Crystal record: Hg4As2S (P4/mmm)

Hg4As2S was built from Mg4As2S (P4/mmm; itself a randomly generated crystal) by replacing Mg by Hg.

The geometry is from PBE (VASP, 500 eV cutoff) under symmetry constraints. Values from the machine-learned potential PET-OMat-S follow a separate relaxation.

Computing times, on virtual CPUs of a shared server
Method | k-points | One run
PBE (VASP) | 7×7×7 | 2.2 min on 1 CPU
PET-OMat-S | n/a | under 1 s on 1 CPU
One run is the wall time to compute the 7-atom cell from scratch, at fixed geometry with those k-points, plus any analysis of its bands, orbitals and charges, which differs between methods.

A machine-learned potential finds that this structure, once disturbed, distorts and gains at least 93 meV per atom. The density of states is a broadened average over interpolated bands, and can be 20% or more from the value at the Fermi level itself. The formation energy's elemental references include the S8 molecule.

The crystal is tetragonal, P4/mmm (No. 123), with a = 5.647 Å, c = 5.632 Å. Its sites are Hg 1b (0, 0, 1/2), 2f (0, 1/2, 0), 1d (1/2, 1/2, 1/2); S 1c (1/2, 1/2, 0); As 2e (0, 1/2, 1/2).

Formation energy (eV/atom): PBE gives 0.196, PET-OMat-S gives 0.199
Volume per atom (Å³): PBE gives 25.66, PET-OMat-S gives 25.61
Density of states at E_F (states/eV per atom): PBE gives 0.47

It has no band gap in PBE.

At 0 K, PET-OMat-S finds almost no stiffness against one strain. In PBE it is unstable against its elements.